Relaxed structures: Im-3m K(100) on Fm-3m ZrN(100)

2 cells of K(100) on 5 of ZrN(100), with [011] along [01-3]; the film is strained by −3.5% and −3.5% in the plane and +6.3% along its normal. The learned potential PET-MAD placed the film on the substrate, for up to three pairs of terminations. DFT then relaxed up to 6 Å on each side of the interface, with the rest of the substrate held and the rest of the film rigid, and the same atoms of each slab alone.

The interface (K10N30Zr30), relaxed in r2SCAN+rVV10:
70
Lattice="3.2387 6.4773 0 -6.4773 3.2387 0 0 0 40.32" pbc="T T F"
N -6.473 3.24 7.383
N -3.234 3.24 7.383
N 0.004 3.24 7.383
N -3.234 6.478 7.383
N 0.004 6.478 7.383
Zr -1.618 1.62 7.587
Zr -4.856 4.858 7.587
Zr -1.618 4.858 7.587
Zr 1.621 4.858 7.587
Zr -1.618 8.097 7.587
N -1.617 1.619 9.738
N -4.856 4.857 9.738
N -1.617 4.857 9.738
N 1.621 4.857 9.738
N -1.617 8.096 9.738
Zr -3.239 3.237 9.771
Zr -0.001 3.237 9.771
Zr -3.239 6.476 9.771
Zr 0 6.476 9.771
Zr 3.238 6.476 9.771
N 0 0 12.048
Zr -1.619 1.619 12.048
N -3.239 3.239 12.048
N 0 3.239 12.048
Zr -4.858 4.858 12.048
Zr -1.619 4.858 12.048
Zr 1.619 4.858 12.048
N -3.239 6.477 12.048
N 0 6.477 12.048
Zr -1.619 8.097 12.048
Zr 0 0 14.338
N -1.619 1.619 14.338
Zr -3.239 3.239 14.338
Zr 0 3.239 14.338
N -4.858 4.858 14.338
N -1.619 4.858 14.338
N 1.619 4.858 14.338
Zr -3.239 6.477 14.338
Zr 0 6.477 14.338
N -1.619 8.097 14.338
Zr -1.619 1.619 16.594
Zr -4.859 4.852 16.614
Zr -1.629 4.861 16.589
Zr 1.629 4.855 16.589
Zr -1.618 8.102 16.614
N 0 0.001 16.686
N -3.239 3.238 16.686
N 0 3.241 16.658
N -3.239 6.477 16.677
N 0.001 6.476 16.659
Zr -0.015 3.252 18.804
Zr -3.239 6.477 18.839
Zr 0.015 6.464 18.804
N -1.619 1.619 18.927
Zr -3.231 3.244 18.858
N -1.614 4.859 18.91
N 1.615 4.857 18.91
Zr 3.232 6.472 18.858
N -4.867 4.871 18.975
N -1.61 8.084 18.975
K -5.333 5.402 22.032
K -1.148 7.562 22.031
K -2.27 4.01 24.586
K 2.263 5.717 24.585
K 0.804 2.434 27.069
K -0.815 7.292 27.069
K -2.423 4.05 29.838
K 2.435 5.67 29.838
K 0.834 2.43 32.731
K -0.785 7.288 32.731

The strained slab of Im-3m K(100) alone (K10), relaxed in r2SCAN+rVV10:
10
Lattice="3.2387 6.4773 0 -6.4773 3.2387 0 0 0 25.6" pbc="T T F"
K 0.823 2.434 7.237
K -0.796 7.292 7.237
K -2.428 4.055 10.166
K 2.43 5.674 10.166
K 0.799 2.438 12.8
K -0.82 7.296 12.8
K -2.428 4.053 15.57
K 2.43 5.673 15.57
K 0.83 2.433 18.463
K -0.79 7.291 18.463
